Relaxed surfaces of Ga2O3 (C2/m)

Miller indices refer to the conventional cell with roughly a = 12.2 Å, b = 3.0 Å, c = 5.8 Å, beta = 103.8°. A slab's termination, or an adsorbate's site, needn't be the most stable one. Unless it was free, the lattice is the bulk crystal's, which may come from another functional.

A (100) slab (8 Ga and 12 O atoms), relaxed in r2SCAN:
20
Lattice="3.0391 0 0 0 5.8084 0 0 0 24.0166" pbc="T T F"
O 0 0.185 7.006
O 0 2.691 7.023
Ga 1.52 1.436 7.278
Ga 0 4.346 7.876
O 1.52 4.358 8.938
O 1.52 1.417 9.171
Ga 0 1.447 10.193
Ga 1.52 4.279 10.886
O 0 3.068 11.031
O 0 5.636 11.093
O 1.52 4.477 12.923
O 1.52 1.237 12.985
Ga 0 0.027 13.131
Ga 1.52 2.858 13.824
O 0 2.888 14.845
O 0 5.756 15.079
Ga 1.52 5.768 16.14
Ga 0 2.87 16.739
O 1.52 1.614 16.994
O 1.52 4.12 17.011

A (100) slab with H2O added as an adsorbate (16 Ga, 2 H and 25 O atoms), relaxed in r2SCAN with the first 26 atoms held:
43
Lattice="-6.0781 0 0 -3.0391 -5.8084 0 0 0 24.0166" pbc="T T F"
O -6.078 -5.623 5.756
O -3.039 -5.623 5.756
O -6.078 -3.118 5.773
O -3.039 -3.118 5.773
Ga -7.598 -4.373 6.028
Ga -4.559 -4.373 6.028
Ga -6.078 -1.462 6.626
Ga -3.039 -1.462 6.626
O -4.559 -1.451 7.688
O -1.52 -1.451 7.688
O -7.598 -4.391 7.921
O -4.559 -4.391 7.921
Ga -6.078 -4.361 8.943
Ga -3.039 -4.361 8.943
Ga -4.559 -1.53 9.636
Ga -1.52 -1.53 9.636
O -6.078 -2.741 9.781
O -3.039 -2.741 9.781
O -6.078 -0.172 9.843
O -3.039 -0.172 9.843
O -7.598 -4.571 11.735
O -4.559 -4.571 11.735
O -4.559 -1.331 11.673
O -1.52 -1.331 11.673
Ga -6.078 -5.782 11.881
Ga -3.039 -5.782 11.881
Ga -7.617 -2.951 12.585
Ga -4.54 -2.951 12.585
O -6.079 -2.924 13.579
O -3.039 -2.928 13.65
O -3.039 -0.062 13.816
O -6.079 -0.043 13.821
Ga -4.557 -0.038 14.869
Ga -1.522 -0.038 14.87
Ga -6.079 -2.933 15.454
Ga -3.04 -2.894 15.596
O -7.561 -4.215 15.761
O -4.597 -4.214 15.761
O -4.587 -1.674 15.755
O -1.493 -1.674 15.754
H -3.81 -3.835 17.688
H -2.279 -3.84 17.69
O -3.042 -3.242 17.726

A (100) slab with H2O added as an adsorbate (16 Ga, 2 H and 25 O atoms), relaxed in r2SCAN with the first 26 atoms held:
43
Lattice="-6.0781 0 0 -3.0391 -5.8084 0 0 0 24.0166" pbc="T T F"
O -6.078 -5.623 5.756
O -3.039 -5.623 5.756
O -6.078 -3.118 5.773
O -3.039 -3.118 5.773
Ga -7.598 -4.373 6.028
Ga -4.559 -4.373 6.028
Ga -6.078 -1.462 6.626
Ga -3.039 -1.462 6.626
O -4.559 -1.451 7.688
O -1.52 -1.451 7.688
O -7.598 -4.391 7.921
O -4.559 -4.391 7.921
Ga -6.078 -4.361 8.943
Ga -3.039 -4.361 8.943
Ga -4.559 -1.53 9.636
Ga -1.52 -1.53 9.636
O -6.078 -2.741 9.781
O -3.039 -2.741 9.781
O -6.078 -0.172 9.843
O -3.039 -0.172 9.843
O -7.598 -4.571 11.735
O -4.559 -4.571 11.735
O -4.559 -1.331 11.673
O -1.52 -1.331 11.673
Ga -6.078 -5.782 11.881
Ga -3.039 -5.782 11.881
Ga -7.617 -2.951 12.585
Ga -4.543 -2.95 12.587
O -6.082 -2.921 13.584
O -3.039 -2.923 13.647
O -3.035 -0.063 13.818
O -6.076 -0.048 13.818
Ga -4.555 -0.046 14.867
Ga -1.516 -0.045 14.87
Ga -6.073 -2.943 15.461
Ga -3.066 -2.943 15.592
O -4.585 -4.214 15.741
O -7.57 -4.22 15.763
O -4.584 -1.675 15.755
O -1.492 -1.672 15.779
H -2.278 -3.722 17.775
O -2.869 -2.955 17.757
H -2.269 -2.194 17.78

A (100) slab with NH3 added as an adsorbate (16 Ga, 3 H, 1 N and 24 O atoms), relaxed in r2SCAN with the first 26 atoms held:
44
Lattice="-6.0781 0 0 -3.0391 -5.8084 0 0 0 24.0166" pbc="T T F"
O -6.078 -5.623 5.756
O -3.039 -5.623 5.756
O -6.078 -3.118 5.773
O -3.039 -3.118 5.773
Ga -7.598 -4.373 6.028
Ga -4.559 -4.373 6.028
Ga -6.078 -1.462 6.626
Ga -3.039 -1.462 6.626
O -4.559 -1.451 7.688
O -1.52 -1.451 7.688
O -7.598 -4.391 7.921
O -4.559 -4.391 7.921
Ga -6.078 -4.361 8.943
Ga -3.039 -4.361 8.943
Ga -4.559 -1.53 9.636
Ga -1.52 -1.53 9.636
O -6.078 -2.741 9.781
O -3.039 -2.741 9.781
O -6.078 -0.172 9.843
O -3.039 -0.172 9.843
O -7.598 -4.571 11.735
O -4.559 -4.571 11.735
O -4.559 -1.331 11.673
O -1.52 -1.331 11.673
Ga -6.078 -5.782 11.881
Ga -3.039 -5.782 11.881
Ga -4.534 -2.951 12.588
Ga -1.543 -2.951 12.588
O -6.078 -2.921 13.575
O -3.039 -2.926 13.664
O -3.04 -0.068 13.815
O -6.079 -0.045 13.816
Ga -4.559 -0.044 14.865
Ga -1.52 -0.047 14.865
Ga -6.078 -2.943 15.443
Ga -3.037 -2.947 15.628
O -7.559 -4.221 15.757
O -4.598 -4.223 15.754
O -4.599 -1.666 15.774
O -1.481 -1.669 15.775
N -3.064 -2.946 17.754
H -3.67 -2.185 18.032
H -3.441 -3.827 18.077
H -2.132 -2.803 18.117
